Relaxed structures from a DFT study of the aqueous equilibrium C2H4O3 ⇌ C2H3O3⁻ + H⁺; ligand, in any protonation state: glycolate

They can include metastable forms and fragments. Learned potentials proposed many of the starting structures.

A dissolved species (2 C, 4 H and 3 O atoms, singlet), relaxed in B3LYP-D4 in a continuum of water:
9
pbc="F F F"
O -1.196 0.78 0.08
C 0.176 0.6 0.374
C 0.678 -0.777 -0.039
O -0.239 -1.602 -0.533
O 1.838 -1.123 0.084
H 0.814 1.355 -0.111
H 0.322 0.68 1.463
H -1.289 1.223 -0.778
H -1.105 -1.136 -0.539

A dissolved species (2 C, 4 H and 3 O atoms, singlet), relaxed in B3LYP-D4 in a continuum of water:
9
pbc="F F F"
O -0.444 0.258 1.676
C 0.387 0.1 0.55
C -0.464 -0.126 -0.678
O 0.286 -0.278 -1.771
O -1.678 -0.166 -0.687
H 1.014 0.991 0.362
H 1.067 -0.767 0.647
H 0.118 0.409 2.45
H -0.287 -0.421 -2.549

A dissolved species (2 C, 4 H and 3 O atoms, singlet), relaxed in B3LYP-D4 in a continuum of water:
9
pbc="F F F"
O 1.805 0.39 -0.069
C 0.703 -0.415 0.281
C -0.605 0.204 -0.154
O -1.658 -0.538 0.166
O -0.671 1.271 -0.737
H 0.659 -0.569 1.374
H 0.778 -1.413 -0.188
H 1.47 1.175 -0.538
H -2.481 -0.105 -0.135

A dissolved species (2 C, 4 H and 3 O atoms, singlet), relaxed in B3LYP-D4 in a continuum of water:
9
pbc="F F F"
O -1.621 0.365 0.228
C -0.477 -0.348 0.631
C 0.813 0.01 -0.089
O 0.672 0.906 -1.06
O 1.88 -0.499 0.205
H -0.603 -1.44 0.524
H -0.307 -0.143 1.7
H -1.892 0.073 -0.656
H 1.537 1.075 -1.482

A dissolved species with 12 outer waters (2 C, 28 H and 15 O atoms, singlet), relaxed in B3LYP-D4 in a continuum of water:
45
pbc="F F F"
O -0.843 2.924 0.291
C 0.253 2.631 1.112
C 0.492 1.156 1.396
O -0.422 0.262 1.135
O 1.566 0.798 1.889
H 1.198 3.025 0.701
H 0.1 3.111 2.094
H -0.669 2.576 -0.632
H -1.315 0.557 0.739
O 4.047 1.882 1.232
H 4.461 2.271 2.016
H 3.152 1.602 1.528
O 2.465 -1.337 0.297
H 2.146 -0.702 0.971
H 3.437 -1.165 0.247
O -1.331 -3.439 -0.367
H -1.921 -2.958 0.261
H -0.454 -3.516 0.079
O -2.817 0.468 0.225
H -2.818 0.43 -0.764
H -3.24 1.321 0.482
O 1.203 -3.721 0.695
H 1.713 -2.88 0.589
H 1.232 -3.915 1.644
O -2.552 0.245 -2.474
H -3.294 0.213 -3.096
H -2.051 -0.604 -2.587
O -3.113 -2.064 1.259
H -3.068 -1.127 0.953
H -2.842 -2.038 2.189
O 1.265 -0.315 -2.02
H 1.692 -0.661 -1.202
H 0.539 -0.949 -2.216
O 5.078 -0.468 0.229
H 5.666 -0.885 0.877
H 4.815 0.394 0.636
O -0.342 1.923 -2.119
H -1.174 1.456 -2.353
H 0.31 1.186 -2.018
O -3.471 3.033 0.959
H -2.496 3.113 0.815
H -3.601 3.154 1.912
O -0.954 -1.936 -2.542
H -1.109 -2.524 -1.747
H -0.933 -2.526 -3.31

A dissolved species with 12 outer waters (2 C, 28 H and 15 O atoms, singlet), relaxed in B3LYP-D4 in a continuum of water:
45
pbc="F F F"
O -0.412 3.326 1.155
C 0.761 2.978 1.84
C 1.289 1.579 1.552
O 0.504 0.693 0.977
O 2.435 1.27 1.859
H 1.589 3.677 1.631
H 0.563 3.018 2.924
H -0.221 3.456 0.185
H -0.471 0.932 0.815
O 3.089 -1.5 1.692
H 2.845 -0.55 1.728
H 2.239 -1.992 1.8
O 1.113 -4.112 -0.845
H 0.987 -5.029 -1.132
H 0.351 -3.603 -1.207
O 0.177 3.663 -1.423
H 0.029 2.856 -1.986
H -0.328 4.371 -1.851
O -2.407 0.022 -2.104
H -3.258 -0.12 -2.546
H -1.993 -0.87 -2.007
O -1.66 -1.941 1.195
H -1.896 -0.986 1.106
H -2.468 -2.392 1.481
O 0.824 -3.091 1.779
H -0.035 -2.63 1.665
H 0.955 -3.555 0.924
O -0.858 -2.21 -1.483
H -1.157 -2.189 -0.545
H -0.09 -1.584 -1.508
O -2.038 0.678 0.545
H -2.281 0.584 -0.406
H -2.571 1.413 0.93
O -2.99 2.873 1.86
H -3.563 3.515 1.415
H -2.067 3.17 1.669
O -0.141 1.434 -2.931
H -1.015 1.024 -2.745
H 0.493 0.787 -2.549
O 3.261 -2.284 -0.969
H 3.309 -2.008 -0.021
H 2.628 -3.033 -0.968
O 1.279 -0.473 -1.496
H 1.14 -0.095 -0.606
H 2.062 -1.072 -1.399

A dissolved species with 12 outer waters (2 C, 28 H and 15 O atoms, singlet), relaxed in B3LYP-D4 in a continuum of water:
45
pbc="F F F"
O -0.197 1.82 0.86
C 0.926 1.031 1.158
C 0.678 -0.468 1.244
O -0.529 -0.951 1.341
O 1.649 -1.23 1.235
H 1.734 1.174 0.421
H 1.319 1.335 2.141
H -0.492 1.643 -0.082
H -1.333 -0.314 1.378
O -3.427 0.669 -1.098
H -4.026 1.412 -1.268
H -2.536 0.976 -1.401
O 3.1 -0.805 -1.19
H 2.762 -0.968 -0.288
H 3.508 -1.66 -1.474
O -2.801 0.22 1.501
H -3.103 0.419 0.575
H -2.736 1.092 1.957
O -0.097 3.907 -2.457
H -0.814 4.476 -2.776
H 0.09 4.215 -1.536
O 4.216 -3.181 -2.027
H 3.855 -3.895 -1.442
H 3.885 -3.392 -2.913
O 1.316 -3.969 1.263
H 0.414 -4.16 0.961
H 1.382 -2.984 1.254
O 0.5 4.444 0.188
H 0.255 3.559 0.542
H -0.089 5.067 0.641
O 3.265 -5.078 -0.306
H 2.88 -5.848 -0.75
H 2.529 -4.699 0.24
O 0.794 -0.52 -2.616
H 1.635 -0.633 -2.099
H 0.363 -1.388 -2.584
O -0.87 1.4 -1.66
H -0.257 0.712 -2.03
H -0.621 2.265 -2.071
O -2.08 2.602 2.679
H -2.513 3.414 2.374
H -1.335 2.455 2.051
O -4.255 -1.736 2.815
H -5.166 -1.418 2.905
H -3.782 -1.008 2.348

A dissolved species (2 C, 3 H and 3 O atoms, charge -1, singlet), relaxed in B3LYP-D4 in a continuum of water:
8
pbc="F F F"
O -1.154 0.451 0.914
C 0.187 0.444 0.445
C 0.368 -0.527 -0.731
O 1.518 -0.621 -1.231
O -0.664 -1.154 -1.099
H 0.483 1.455 0.113
H 0.875 0.144 1.255
H -1.613 -0.192 0.335

A dissolved species with 12 outer waters (2 C, 27 H and 15 O atoms, charge -1, singlet), relaxed in B3LYP-D4 in a continuum of water:
44
pbc="F F F"
O -3.314 -0.122 2.314
C -2 0.412 2.263
C -1.256 -0.012 1.003
O -0.063 0.386 0.874
O -1.875 -0.723 0.17
H -2.032 1.515 2.286
H -1.419 0.075 3.138
H -3.441 -0.613 1.478
O 1.21 -2.976 -1.891
H 1.584 -2.444 -1.145
H 1.903 -2.981 -2.568
O -2.992 -1.076 -3.795
H -2.111 -1.101 -3.343
H -2.894 -0.415 -4.497
O -3.583 -1.842 4.471
H -4.53 -1.931 4.655
H -3.536 -1.241 3.692
O 1.98 -1.259 0.067
H 2.504 -1.303 0.901
H 1.195 -0.705 0.296
O 0.383 2.792 -0.514
H 1.33 2.92 -0.289
H 0.14 1.993 0
O 0.76 1.282 -2.853
H 0.222 0.474 -2.674
H 0.558 1.881 -2.098
O -4.155 -0.038 -1.429
H -3.418 -0.229 -0.817
H -3.829 -0.366 -2.295
O 1.977 1.411 2.44
H 1.155 1.082 2.009
H 2.444 1.88 1.713
O -0.715 -1.018 -2.307
H -1.089 -0.925 -1.395
H -0.064 -1.756 -2.244
O 3.171 0.566 -1.642
H 2.375 0.815 -2.171
H 2.827 -0.136 -1.039
O 3.275 -1.004 2.51
H 2.873 -0.098 2.566
H 4.23 -0.852 2.44
O 3.11 2.597 0.161
H 3.249 1.882 -0.517
H 3.861 3.202 0.08

A dissolved species with 12 outer waters (2 C, 27 H and 15 O atoms, charge -1, singlet), relaxed in B3LYP-D4 in a continuum of water:
44
pbc="F F F"
O -0.935 0.058 3.074
C 0.063 0.67 2.286
C 0.377 -0.02 0.954
O 1.349 0.47 0.311
O -0.314 -0.998 0.563
H -0.198 1.718 2.054
H 0.994 0.691 2.873
H -1.833 0.232 2.697
O -3.475 0.352 2.11
H -3.404 -0.49 1.594
H -3.587 1.049 1.445
O -2.833 -1.985 0.862
H -2.839 -2.678 1.566
H -1.902 -1.653 0.833
O -2.678 -3.837 2.896
H -1.91 -3.39 3.338
H -3.412 -3.756 3.524
O 2.908 -0.249 -1.813
H 3.148 0.656 -2.105
H 2.309 -0.093 -1.042
O 1.171 1.944 -4.509
H 1.052 0.975 -4.312
H 1.426 1.984 -5.443
O -3.266 -2.679 -1.738
H -3.201 -2.486 -0.768
H -4.136 -2.345 -2.003
O 3.14 2.433 -2.687
H 2.472 2.342 -3.415
H 3.913 2.864 -3.081
O 2.145 3.041 -0.14
H 2.501 2.909 -1.047
H 1.825 2.144 0.123
O 0.981 -0.665 -3.766
H 1.7 -0.606 -3.09
H 0.161 -0.776 -3.225
O -1.18 -0.822 -2.085
H -1.917 -1.473 -2.093
H -0.804 -0.895 -1.178
O 4.175 3.711 1.573
H 4.182 4.679 1.608
H 3.442 3.487 0.945
O -0.516 -2.497 3.877
H -0.434 -2.462 4.842
H -0.662 -1.557 3.595

A dissolved species with 12 outer waters (2 C, 27 H and 15 O atoms, charge -1, singlet), relaxed in B3LYP-D4 in a continuum of water:
44
pbc="F F F"
O -0.092 1.048 1.761
C 1.124 0.967 1.047
C 1.095 0.059 -0.185
O 2.181 -0.036 -0.822
O 0.031 -0.534 -0.508
H 1.454 1.967 0.712
H 1.895 0.58 1.73
H -0.794 1.512 1.219
O -2.183 -1.506 0.704
H -1.986 -1.462 1.668
H -1.38 -1.093 0.295
O -2.136 -3.935 -0.565
H -2 -4.647 0.078
H -2.205 -3.109 -0.023
O -3.987 0.48 0.178
H -3.401 -0.29 0.394
H -4.654 0.493 0.88
O 0.28 -3.014 -1.668
H 0.231 -2.097 -1.305
H -0.55 -3.44 -1.357
O -2.378 4.027 2.725
H -3.19 3.835 3.218
H -1.654 3.601 3.248
O 2.267 -0.294 -3.541
H 2.159 -0.277 -2.558
H 1.924 -1.172 -3.825
O -0.227 2.764 3.904
H -0.421 2.243 4.698
H -0.101 2.098 3.184
O 1.188 -2.791 -4.199
H 0.767 -2.93 -3.31
H 0.447 -2.691 -4.816
O -2.01 2.394 0.497
H -2.771 1.774 0.397
H -2.251 2.997 1.239
O 4.841 0.56 -3.702
H 5.446 -0.197 -3.722
H 3.931 0.163 -3.72
O 4.457 1.514 -1.04
H 4.684 1.227 -1.951
H 3.632 1.014 -0.845
O -1.168 -0.99 3.24
H -1.759 -0.571 3.882
H -0.736 -0.24 2.763
